Relaxed structures from a DFT study of ZnEt2 adsorbed on bare C54-TiSi2(001)

They can include metastable forms and reference structures, such as a clean host or a free molecule. Learned potentials proposed many of the starting structures, and made any amorphous part.

A slab (4 C, 10 H, 64 Si, 32 Ti and 1 Zn atoms), relaxed in r2SCAN+rVV10 with the first 48 atoms held:
111
Lattice="12.5473 0 0 -1.763 12.492 0 0 0 30" pbc="T T F"
Si 4.962 0.254 5
Ti 2.242 0.781 5
Si 12.07 1.307 5
Si 9.447 1.816 5
Ti 6.727 2.342 5
Si 4.008 2.869 5
Si 1.384 3.377 5
Ti 11.212 3.904 5
Si 8.493 4.43 5
Si 5.869 4.939 5
Ti 3.15 5.465 5
Si 0.43 5.992 5
Si 10.354 6.5 5
Ti 7.635 7.027 5
Si 4.915 7.553 5
Si 2.292 8.062 5
Ti -0.428 8.588 5
Si 9.4 9.115 5
Si 6.776 9.623 5
Ti 4.057 10.15 5
Si 1.337 10.676 5
Si -1.286 11.184 5
Ti 8.542 11.711 5
Si 5.822 12.238 5
Ti 0 0 7.127
Si 9.828 0.527 7.127
Si 7.204 1.035 7.127
Ti 4.485 1.562 7.127
Si 1.765 2.088 7.127
Si 11.689 2.596 7.127
Ti 8.97 3.123 7.127
Si 6.25 3.65 7.127
Si 3.627 4.158 7.127
Ti 0.907 4.684 7.127
Si 10.735 5.211 7.127
Si 8.112 5.719 7.127
Ti 5.392 6.246 7.127
Si 2.673 6.773 7.127
Si 0.049 7.281 7.127
Ti 9.877 7.808 7.127
Si 7.157 8.334 7.127
Si 4.534 8.842 7.127
Ti 1.815 9.369 7.127
Si -0.905 9.896 7.127
Si 9.019 10.404 7.127
Ti 6.299 10.931 7.127
Si 3.58 11.457 7.127
Si 0.956 11.965 7.127
Ti 2.704 3.112 9.241
Si 9.882 4.171 9.249
Si 4.48 5.198 9.249
Ti 11.658 6.257 9.241
Ti 8.083 9.371 9.242
Ti 4.516 12.489 9.243
Si 3.538 0.575 9.279
Si 0.895 1.107 9.299
Ti 10.749 1.558 9.33
Si 8.068 2.038 9.253
Si 5.435 2.532 9.281
Si -0.026 3.688 9.337
Ti 7.181 4.684 9.346
Si 1.841 5.681 9.336
Si 8.928 6.837 9.281
Si 6.294 7.33 9.253
Ti 3.613 7.811 9.33
Si 0.92 8.261 9.299
Si 10.824 8.793 9.279
Si 5.352 9.945 9.284
Si 2.714 10.427 9.263
Si 9.885 11.434 9.263
Si 7.247 11.916 9.284
Ti 0.026 10.93 9.372
Si 11.255 0.037 11.399
Ti 8.593 0.715 11.385
Si 3.291 1.888 11.42
Si 10.216 3.045 11.365
Si 7.727 3.129 11.393
Ti 5.132 3.903 11.361
Si 2.526 4.304 11.43
Si -0.713 5.065 11.43
Ti 9.229 5.466 11.361
Si 6.634 6.24 11.392
Si 4.145 6.323 11.365
Si 11.07 7.481 11.42
Ti 5.768 8.654 11.385
Si 3.108 9.333 11.398
Si 0.581 9.386 11.411
Ti 10.418 10.111 11.381
Ti 2.181 11.749 11.381
Si -0.53 12.475 11.411
Si 5.854 1.188 11.461
Si 8.508 8.18 11.461
Si 7.692 10.541 11.468
Si 4.906 11.319 11.469
Ti 0.467 2.496 11.557
Ti 1.347 6.872 11.557
Zn 0.907 4.684 13.185
H 0.372 1.933 13.58
H 1.44 7.436 13.582
C 0.413 2.926 14.093
C 1.401 6.441 14.093
H 10.81 3.247 14.288
H 3.552 6.12 14.285
H 1.283 2.786 14.744
H 0.531 6.58 14.745
C 11.683 3.072 14.921
C 2.679 6.296 14.92
H 11.476 2.183 15.527
H 2.887 7.184 15.526
H 11.758 3.922 15.603
H 2.604 5.445 15.602

A slab (4 C, 10 H, 64 Si, 32 Ti and 1 Zn atoms), relaxed in r2SCAN+rVV10 with the first 48 atoms held:
111
Lattice="12.5473 0 0 -1.763 12.492 0 0 0 30" pbc="T T F"
Si 4.962 0.254 5
Ti 2.242 0.781 5
Si 12.07 1.307 5
Si 9.447 1.816 5
Ti 6.727 2.342 5
Si 4.008 2.869 5
Si 1.384 3.377 5
Ti 11.212 3.904 5
Si 8.493 4.43 5
Si 5.869 4.939 5
Ti 3.15 5.465 5
Si 0.43 5.992 5
Si 10.354 6.5 5
Ti 7.635 7.027 5
Si 4.915 7.553 5
Si 2.292 8.062 5
Ti -0.428 8.588 5
Si 9.4 9.115 5
Si 6.776 9.623 5
Ti 4.057 10.15 5
Si 1.337 10.676 5
Si -1.286 11.184 5
Ti 8.542 11.711 5
Si 5.822 12.238 5
Ti 0 0 7.127
Si 9.828 0.527 7.127
Si 7.204 1.035 7.127
Ti 4.485 1.562 7.127
Si 1.765 2.088 7.127
Si 11.689 2.596 7.127
Ti 8.97 3.123 7.127
Si 6.25 3.65 7.127
Si 3.627 4.158 7.127
Ti 0.907 4.684 7.127
Si 10.735 5.211 7.127
Si 8.112 5.719 7.127
Ti 5.392 6.246 7.127
Si 2.673 6.773 7.127
Si 0.049 7.281 7.127
Ti 9.877 7.808 7.127
Si 7.157 8.334 7.127
Si 4.534 8.842 7.127
Ti 1.815 9.369 7.127
Si -0.905 9.896 7.127
Si 9.019 10.404 7.127
Ti 6.299 10.931 7.127
Si 3.58 11.457 7.127
Si 0.956 11.965 7.127
Ti 2.688 3.132 9.238
Ti 11.66 6.249 9.242
Ti 8.094 9.367 9.242
Ti 4.519 12.482 9.238
Si 3.554 0.563 9.34
Si 0.914 1.046 9.25
Ti 10.758 1.562 9.345
Si 8.055 2.077 9.25
Si 5.415 2.559 9.34
Si -0.042 3.715 9.281
Si 9.871 4.208 9.251
Ti 7.191 4.688 9.331
Si 4.497 5.139 9.3
Si 1.855 5.671 9.277
Si 8.93 6.822 9.282
Si 6.29 7.305 9.261
Si 0.917 8.31 9.261
Si 10.824 8.794 9.283
Si 5.351 9.944 9.277
Si 2.709 10.476 9.301
Ti 0.015 10.928 9.331
Si 9.882 11.408 9.251
Si 7.248 11.901 9.281
Ti 3.603 7.808 9.378
Si 11.303 0.007 11.389
Ti 8.708 0.779 11.361
Si 6.104 1.176 11.431
Si 2.866 1.948 11.431
Ti 0.261 2.344 11.361
Si 10.214 3.117 11.389
Si 7.723 3.199 11.37
Si 2.097 4.358 11.41
Ti 9.347 5.531 11.383
Si 6.689 6.215 11.394
Si 4.162 6.258 11.419
Ti 1.447 6.987 11.38
Ti 5.759 8.627 11.38
Si 0.519 9.401 11.394
Si 3.044 9.357 11.42
Ti 10.407 10.085 11.382
Si 5.109 11.256 11.411
Si -0.517 12.417 11.37
Si -0.464 5.06 11.463
Si 11.266 7.418 11.468
Si 8.487 8.197 11.468
Si 7.669 10.555 11.463
Ti 4.926 3.746 11.557
Ti 2.28 11.869 11.558
Zn 4.485 1.562 13.185
H 5.451 4.197 13.551
H 1.743 11.424 13.552
C 5.014 3.316 14.083
C 2.187 12.302 14.083
H 3.023 4.133 14.421
H 4.175 11.474 14.418
H 3.087 0.143 14.67
H 5.881 2.988 14.669
C 3.902 3.832 14.995
C 3.298 11.779 14.993
H 4.221 4.694 15.59
H 2.974 10.917 15.586
H 5.387 0.061 15.691
H 3.58 3.054 15.692

A slab (4 C, 10 H, 64 Si, 32 Ti and 1 Zn atoms), relaxed in r2SCAN+rVV10 with the first 48 atoms held:
111
Lattice="12.5473 0 0 -1.763 12.492 0 0 0 30" pbc="T T F"
Si 4.962 0.254 5
Ti 2.242 0.781 5
Si 12.07 1.307 5
Si 9.447 1.816 5
Ti 6.727 2.342 5
Si 4.008 2.869 5
Si 1.384 3.377 5
Ti 11.212 3.904 5
Si 8.493 4.43 5
Si 5.869 4.939 5
Ti 3.15 5.465 5
Si 0.43 5.992 5
Si 10.354 6.5 5
Ti 7.635 7.027 5
Si 4.915 7.553 5
Si 2.292 8.062 5
Ti -0.428 8.588 5
Si 9.4 9.115 5
Si 6.776 9.623 5
Ti 4.057 10.15 5
Si 1.337 10.676 5
Si -1.286 11.184 5
Ti 8.542 11.711 5
Si 5.822 12.238 5
Ti 0 0 7.127
Si 9.828 0.527 7.127
Si 7.204 1.035 7.127
Ti 4.485 1.562 7.127
Si 1.765 2.088 7.127
Si 11.689 2.596 7.127
Ti 8.97 3.123 7.127
Si 6.25 3.65 7.127
Si 3.627 4.158 7.127
Ti 0.907 4.684 7.127
Si 10.735 5.211 7.127
Si 8.112 5.719 7.127
Ti 5.392 6.246 7.127
Si 2.673 6.773 7.127
Si 0.049 7.281 7.127
Ti 9.877 7.808 7.127
Si 7.157 8.334 7.127
Si 4.534 8.842 7.127
Ti 1.815 9.369 7.127
Si -0.905 9.896 7.127
Si 9.019 10.404 7.127
Ti 6.299 10.931 7.127
Si 3.58 11.457 7.127
Si 0.956 11.965 7.127
Ti 6.269 0.002 9.242
Ti 2.702 3.121 9.242
Ti -0.875 6.236 9.241
Si 6.305 7.293 9.249
Ti 8.081 9.379 9.239
Si 3.539 0.576 9.283
Si 0.897 1.06 9.261
Si 8.071 2.065 9.262
Si 5.432 2.548 9.284
Si -0.04 3.699 9.279
Si 9.864 4.231 9.299
Ti 7.172 4.68 9.328
Si 4.491 5.162 9.253
Si 1.857 5.655 9.28
Si 8.946 6.811 9.339
Ti 3.604 7.807 9.346
Si 0.902 8.322 9.251
Si 10.809 8.804 9.337
Si 5.351 9.96 9.281
Si 2.716 10.454 9.251
Ti 0.037 10.933 9.332
Si 9.89 11.385 9.3
Si 7.248 11.918 9.276
Ti 10.759 1.561 9.376
Si 11.32 0.012 11.418
Ti 8.605 0.743 11.38
Ti 0.366 2.382 11.38
Si 10.202 3.108 11.412
Si 7.675 3.159 11.399
Ti 5.016 3.839 11.385
Si -0.288 5.015 11.423
Si 6.646 6.169 11.363
Si 4.155 6.254 11.393
Ti 1.556 7.025 11.36
Si 11.496 7.425 11.432
Si 8.259 8.195 11.435
Ti 5.655 8.589 11.36
Si 0.574 9.443 11.371
Si 3.063 9.365 11.39
Si 7.489 10.608 11.41
Ti 2.195 11.778 11.382
Si -0.462 12.465 11.393
Si 5.881 1.173 11.468
Si 3.095 1.954 11.469
Si 2.275 4.313 11.459
Si 4.931 11.305 11.463
Ti 9.437 5.62 11.558
Ti 10.318 9.991 11.554
Zn 9.881 7.815 13.195
H 10.836 10.46 13.53
H 9.323 5.072 13.579
C 9.366 6.062 14.099
C 10.414 9.579 14.076
H 7.218 6.409 14.277
H 8.415 10.369 14.442
H -1.255 9.263 14.65
H 10.229 5.908 14.755
C 8.081 6.203 14.916
C 9.316 10.103 15.001
H 7.854 5.301 15.494
H 8.16 7.033 15.622
H 9.632 10.991 15.559
H 9.029 9.343 15.731

A slab (4 C, 10 H, 64 Si, 32 Ti and 1 Zn atoms), relaxed in rev-vdW-DF2 with the first 48 atoms held:
111
Lattice="12.6175 0 0 -1.7729 12.5619 0 0 0 30.168" pbc="T T F"
Si 4.99 0.255 5.028
Ti 2.255 0.785 5.028
Si 12.138 1.314 5.028
Si 9.5 1.826 5.028
Ti 6.765 2.355 5.028
Si 4.03 2.885 5.028
Si 1.392 3.396 5.028
Ti 11.275 3.926 5.028
Si 8.541 4.455 5.028
Si 5.902 4.967 5.028
Ti 3.168 5.496 5.028
Si 0.432 6.026 5.028
Si 10.412 6.536 5.028
Ti 7.678 7.066 5.028
Si 4.942 7.595 5.028
Si 2.305 8.107 5.028
Ti -0.43 8.636 5.028
Si 9.453 9.166 5.028
Si 6.814 9.677 5.028
Ti 4.08 10.207 5.028
Si 1.344 10.736 5.028
Si -1.293 11.247 5.028
Ti 8.59 11.777 5.028
Si 5.855 12.306 5.028
Ti 0 0 7.167
Si 9.883 0.53 7.167
Si 7.244 1.041 7.167
Ti 4.51 1.571 7.167
Si 1.775 2.1 7.167
Si 11.755 2.611 7.167
Ti 9.02 3.141 7.167
Si 6.285 3.67 7.167
Si 3.647 4.181 7.167
Ti 0.912 4.71 7.167
Si 10.795 5.24 7.167
Si 8.157 5.751 7.167
Ti 5.422 6.281 7.167
Si 2.688 6.811 7.167
Si 0.049 7.322 7.167
Ti 9.932 7.852 7.167
Si 7.197 8.381 7.167
Si 4.559 8.892 7.167
Ti 1.825 9.421 7.167
Si -0.91 9.951 7.167
Si 9.069 10.462 7.167
Ti 6.334 10.992 7.167
Si 3.6 11.521 7.167
Si 0.961 12.032 7.167
Si 3.564 0.574 9.33
Si 8.114 2.058 9.306
Si 5.458 2.55 9.327
Ti 2.721 3.126 9.289
Si 9.93 4.186 9.301
Si 4.512 5.235 9.301
Ti 11.721 6.295 9.29
Si 8.984 6.871 9.327
Si 6.328 7.364 9.306
Si 10.878 8.847 9.331
Ti 8.129 9.424 9.296
Si 5.388 9.998 9.334
Si 2.725 10.478 9.315
Si 9.944 11.505 9.315
Si 7.281 11.986 9.334
Ti 4.54 12.559 9.296
Si 0.896 1.107 9.355
Ti 10.808 1.568 9.373
Si -0.013 3.707 9.385
Ti 7.221 4.711 9.394
Si 1.837 5.714 9.385
Ti 3.634 7.853 9.373
Si 0.928 8.314 9.355
Ti 0.026 10.992 9.414
Ti 8.64 0.73 11.438
Si 10.287 3.049 11.435
Ti 5.143 3.922 11.411
Ti 9.3 5.5 11.411
Si 4.155 6.372 11.435
Ti 5.803 8.691 11.438
Ti 10.469 10.178 11.436
Ti 2.201 11.805 11.436
Si 11.32 0.064 11.464
Si 5.875 1.208 11.522
Si 3.289 1.885 11.492
Si 7.769 3.169 11.458
Si 2.521 4.332 11.479
Si -0.696 5.09 11.479
Si 6.673 6.252 11.458
Si 11.153 7.537 11.492
Si 8.567 8.213 11.522
Si 3.123 9.357 11.464
Si 0.571 9.457 11.479
Si 7.711 10.608 11.531
Si 4.958 11.375 11.531
Si -0.519 12.526 11.479
Ti 0.48 2.508 11.611
Ti 1.345 6.913 11.611
Zn 0.912 4.71 13.276
H 0.415 1.933 13.628
H 1.414 7.487 13.628
C 0.434 2.924 14.166
C 1.392 6.496 14.167
H 10.885 3.209 14.356
H 3.558 6.207 14.359
H 1.312 2.787 14.821
H 0.514 6.636 14.82
C 11.765 3.028 14.993
C 2.677 6.389 14.995
H 11.567 2.111 15.574
H 2.877 7.306 15.576
H 11.825 3.864 15.707
H 2.615 5.554 15.709

A slab (4 C, 10 H, 64 Si, 32 Ti and 1 Zn atoms), relaxed in vdW-DF2 with the first 48 atoms held:
111
Lattice="12.8861 0 0 -1.8106 12.8293 0 0 0 30.81" pbc="T T F"
Si 5.096 0.261 5.135
Ti 2.303 0.802 5.135
Si 12.396 1.342 5.135
Si 9.702 1.865 5.135
Ti 6.909 2.405 5.135
Si 4.116 2.946 5.135
Si 1.421 3.468 5.135
Ti 11.515 4.009 5.135
Si 8.722 4.55 5.135
Si 6.028 5.072 5.135
Ti 3.235 5.613 5.135
Si 0.442 6.154 5.135
Si 10.634 6.676 5.135
Ti 7.841 7.217 5.135
Si 5.048 7.757 5.135
Si 2.354 8.28 5.135
Ti -0.44 8.82 5.135
Si 9.654 9.361 5.135
Si 6.959 9.883 5.135
Ti 4.166 10.424 5.135
Si 1.373 10.964 5.135
Si -1.321 11.486 5.135
Ti 8.773 12.027 5.135
Si 5.979 12.568 5.135
Ti 0 0 7.319
Si 10.093 0.541 7.319
Si 7.399 1.063 7.319
Ti 4.606 1.604 7.319
Si 1.813 2.144 7.319
Si 12.005 2.666 7.319
Ti 9.212 3.207 7.319
Si 6.419 3.749 7.319
Si 3.725 4.27 7.319
Ti 0.931 4.811 7.319
Si 11.025 5.352 7.319
Si 8.331 5.873 7.319
Ti 5.538 6.415 7.319
Si 2.745 6.956 7.319
Si 0.05 7.478 7.319
Ti 10.144 8.019 7.319
Si 7.35 8.559 7.319
Si 4.656 9.081 7.319
Ti 1.864 9.622 7.319
Si -0.929 10.163 7.319
Si 9.262 10.685 7.319
Ti 6.469 11.226 7.319
Si 3.677 11.766 7.319
Si 0.982 12.288 7.319
Si 3.637 0.581 9.478
Ti 11.025 1.603 9.511
Si 8.209 2.186 9.494
Si 5.567 2.6 9.494
Ti 2.768 3.193 9.481
Si 10.146 4.223 9.475
Si 4.604 5.399 9.475
Ti -0.905 6.429 9.481
Si 9.183 7.022 9.494
Si 6.541 7.435 9.494
Ti 3.724 8.019 9.511
Si 11.112 9.041 9.478
Si 5.656 10.13 9.495
Si 2.698 10.7 9.483
Si 10.241 11.751 9.483
Si 7.282 12.321 9.495
Si 0.855 1.09 9.606
Si 0.023 3.77 9.557
Ti 7.375 4.811 9.56
Si 1.84 5.852 9.557
Si 1.008 8.532 9.606
Ti 8.324 9.639 9.621
Ti 0.027 11.226 9.593
Ti 4.615 12.812 9.621
Si 4.13 10.306 11.399
Si 8.809 12.145 11.399
Ti 5.125 4.023 11.531
Ti 9.624 5.599 11.531
Ti 8.616 0.863 11.621
Si 3.086 1.672 11.631
Si 10.596 3.048 11.633
Si 2.522 4.559 11.617
Si -0.659 5.063 11.618
Si 4.153 6.574 11.633
Si 11.663 7.949 11.632
Ti 6.133 8.759 11.621
Ti 10.745 10.398 11.628
Ti 2.193 12.053 11.628
Si 8.11 3.4 11.719
Si 6.64 6.222 11.719
Si 5.553 1.484 11.814
Ti 0.584 2.62 11.83
Ti 1.279 7.002 11.83
Si 9.197 8.139 11.814
Si 0.856 9.692 11.753
Si -0.804 12.759 11.752
Si 8.184 10.103 12.577
Si 4.754 12.349 12.577
Zn 0.932 4.811 13.59
H 0.392 2.035 13.914
H 1.475 7.587 13.914
C 0.482 2.981 14.494
C 1.383 6.641 14.493
H 11.209 3.309 14.755
H 3.541 6.308 14.758
H 1.362 2.799 15.117
H 0.502 6.825 15.116
C 12.095 3.111 15.364
C 2.654 6.508 15.365
H 11.901 2.197 15.937
H 2.849 7.422 15.938
H 12.192 3.933 16.078
H 2.554 5.687 16.08

A slab (4 C, 10 H, 64 Si, 32 Ti and 1 Zn atoms), relaxed in optB88-vdW with the first 48 atoms held:
111
Lattice="12.6778 0 0 -1.7814 12.6219 0 0 0 30.312" pbc="T T F"
Si 5.014 0.257 5.052
Ti 2.265 0.789 5.052
Si 12.195 1.321 5.052
Si 9.545 1.835 5.052
Ti 6.797 2.366 5.052
Si 4.05 2.899 5.052
Si 1.398 3.412 5.052
Ti 11.329 3.945 5.052
Si 8.581 4.476 5.052
Si 5.93 4.99 5.052
Ti 3.183 5.522 5.052
Si 0.434 6.054 5.052
Si 10.462 6.568 5.052
Ti 7.714 7.1 5.052
Si 4.966 7.632 5.052
Si 2.316 8.146 5.052
Ti -0.433 8.677 5.052
Si 9.498 9.21 5.052
Si 6.847 9.723 5.052
Ti 4.099 10.256 5.052
Si 1.351 10.787 5.052
Si -1.299 11.3 5.052
Ti 8.631 11.833 5.052
Si 5.883 12.365 5.052
Ti 0 0 7.201
Si 9.93 0.532 7.201
Si 7.279 1.046 7.201
Ti 4.532 1.578 7.201
Si 1.783 2.11 7.201
Si 11.811 2.623 7.201
Ti 9.063 3.156 7.201
Si 6.315 3.688 7.201
Si 3.665 4.201 7.201
Ti 0.916 4.733 7.201
Si 10.847 5.265 7.201
Si 8.196 5.779 7.201
Ti 5.448 6.311 7.201
Si 2.701 6.843 7.201
Si 0.049 7.357 7.201
Ti 9.98 7.889 7.201
Si 7.231 8.421 7.201
Si 4.581 8.934 7.201
Ti 1.834 9.466 7.201
Si -0.914 9.999 7.201
Si 9.113 10.512 7.201
Ti 6.364 11.045 7.201
Si 3.617 11.576 7.201
Si 0.966 12.089 7.201
Si 8.123 2.113 9.334
Si 5.465 2.582 9.331
Ti 2.712 3.156 9.316
Si 9.986 4.174 9.329
Si 4.526 5.292 9.329
Ti -0.878 6.31 9.316
Si 9.046 6.884 9.331
Si 6.388 7.353 9.334
Si 2.629 10.579 9.312
Si 10.101 11.51 9.312
Si 3.535 0.609 9.363
Si 0.881 1.097 9.432
Ti 10.857 1.569 9.394
Si -0.002 3.705 9.421
Ti 7.256 4.733 9.402
Si 1.836 5.761 9.421
Ti 3.654 7.898 9.394
Si 0.952 8.369 9.431
Si 10.977 8.857 9.363
Si 5.545 9.98 9.359
Si 7.185 12.109 9.359
Ti 8.189 9.484 9.458
Ti 0.026 11.044 9.463
Ti 4.541 12.604 9.458
Si 3.876 10.001 11.257
Si 8.855 12.087 11.258
Ti 5.095 3.971 11.403
Ti 9.419 5.496 11.403
Ti 8.528 0.819 11.462
Si 5.631 1.46 11.539
Si 3.146 1.851 11.523
Si 10.384 3.028 11.459
Si 7.843 3.285 11.48
Si 2.503 4.407 11.48
Si -0.668 5.06 11.48
Si 6.671 6.182 11.48
Si 4.129 6.439 11.459
Si 11.367 7.616 11.523
Si 8.882 8.007 11.539
Ti 5.985 8.648 11.462
Si 0.924 9.562 11.534
Ti 10.566 10.169 11.483
Ti 2.166 11.92 11.483
Si -0.869 12.526 11.535
Ti 0.566 2.567 11.679
Ti 1.269 6.899 11.68
Si 7.989 10.065 12.25
Si 4.743 12.023 12.249
Zn 0.918 4.734 13.343
H 0.402 1.95 13.679
H 1.434 7.518 13.679
C 0.431 2.935 14.217
C 1.405 6.532 14.217
H 10.943 3.236 14.379
H 3.571 6.231 14.377
H 1.294 2.789 14.884
H 0.543 6.677 14.885
C 11.811 3.057 15.028
C 2.704 6.41 15.026
H 11.602 2.148 15.611
H 2.913 7.319 15.611
H 11.866 3.895 15.734
H 2.649 5.571 15.732

The free adsorbate (4 C, 10 H and 1 Zn atoms), relaxed in optB88-vdW:
15
pbc="F F F"
Zn -0.083 0.144 0.068
C 1.401 1.569 -2.037
C 0.014 1.015 -1.676
H 1.405 2.048 -3.027
H 1.74 2.323 -1.315
H 2.163 0.78 -2.06
H -0.312 0.289 -2.436
H -0.732 1.822 -1.695
C -1.26 -1.817 1.92
C -0.174 -0.734 1.808
H -1.108 -2.623 1.192
H -1.271 -2.282 2.917
H -2.263 -1.41 1.745
H -0.335 0.041 2.572
H 0.814 -1.166 2.023

A slab (64 Si and 32 Ti atoms), relaxed in optB88-vdW with the first 48 atoms held:
96
Lattice="12.6778 0 0 -1.7814 12.6219 0 0 0 30.312" pbc="T T F"
Si 5.014 0.257 5.052
Ti 2.265 0.789 5.052
Si 12.195 1.321 5.052
Si 9.545 1.835 5.052
Ti 6.797 2.366 5.052
Si 4.05 2.899 5.052
Si 1.398 3.412 5.052
Ti 11.329 3.945 5.052
Si 8.581 4.476 5.052
Si 5.93 4.99 5.052
Ti 3.183 5.522 5.052
Si 0.434 6.054 5.052
Si 10.462 6.568 5.052
Ti 7.714 7.1 5.052
Si 4.966 7.632 5.052
Si 2.316 8.146 5.052
Ti -0.433 8.677 5.052
Si 9.498 9.21 5.052
Si 6.847 9.723 5.052
Ti 4.099 10.256 5.052
Si 1.351 10.787 5.052
Si -1.299 11.3 5.052
Ti 8.631 11.833 5.052
Si 5.883 12.365 5.052
Ti 0 0 7.201
Si 9.93 0.532 7.201
Si 7.279 1.046 7.201
Ti 4.532 1.578 7.201
Si 1.783 2.11 7.201
Si 11.811 2.623 7.201
Ti 9.063 3.156 7.201
Si 6.315 3.688 7.201
Si 3.665 4.201 7.201
Ti 0.916 4.733 7.201
Si 10.847 5.265 7.201
Si 8.196 5.779 7.201
Ti 5.448 6.311 7.201
Si 2.701 6.843 7.201
Si 0.049 7.357 7.201
Ti 9.98 7.889 7.201
Si 7.231 8.421 7.201
Si 4.581 8.934 7.201
Ti 1.834 9.466 7.201
Si -0.914 9.999 7.201
Si 9.113 10.512 7.201
Ti 6.364 11.045 7.201
Si 3.617 11.576 7.201
Si 0.966 12.089 7.201
Si 8.128 2.118 9.34
Si 5.46 2.592 9.338
Ti 2.7 3.167 9.325
Si 9.989 4.184 9.338
Si 4.522 5.283 9.338
Ti -0.866 6.3 9.325
Si 9.052 6.874 9.338
Si 6.383 7.348 9.34
Si 2.635 10.594 9.309
Si 10.094 11.494 9.309
Si 3.537 0.616 9.366
Si 0.894 1.06 9.399
Ti 10.871 1.569 9.408
Si -0.025 3.721 9.39
Ti 7.256 4.733 9.403
Si 1.858 5.746 9.39
Ti 3.64 7.897 9.408
Si 0.94 8.41 9.401
Si 10.974 8.851 9.366
Si 5.546 9.982 9.363
Si 7.183 12.107 9.364
Ti 8.19 9.477 9.457
Ti 0.025 11.045 9.458
Ti 4.539 12.611 9.457
Si 3.88 10.01 11.253
Si 8.851 12.08 11.255
Ti 5.041 3.963 11.423
Ti 9.469 5.503 11.423
Ti 8.53 0.828 11.469
Si 5.63 1.469 11.536
Si 3.131 1.902 11.544
Ti 0.505 2.476 11.521
Si 10.421 3.051 11.473
Si 7.839 3.299 11.481
Si 6.671 6.166 11.481
Si 4.088 6.415 11.473
Ti 1.327 6.991 11.52
Si 11.378 7.563 11.545
Si 8.878 7.997 11.536
Ti 5.979 8.638 11.469
Si 0.919 9.593 11.527
Ti 10.559 10.149 11.482
Ti 2.168 11.938 11.482
Si -0.882 12.496 11.524
Si 2.35 4.368 11.562
Si -0.518 5.099 11.562
Si 7.986 10.055 12.245
Si 4.741 12.035 12.246
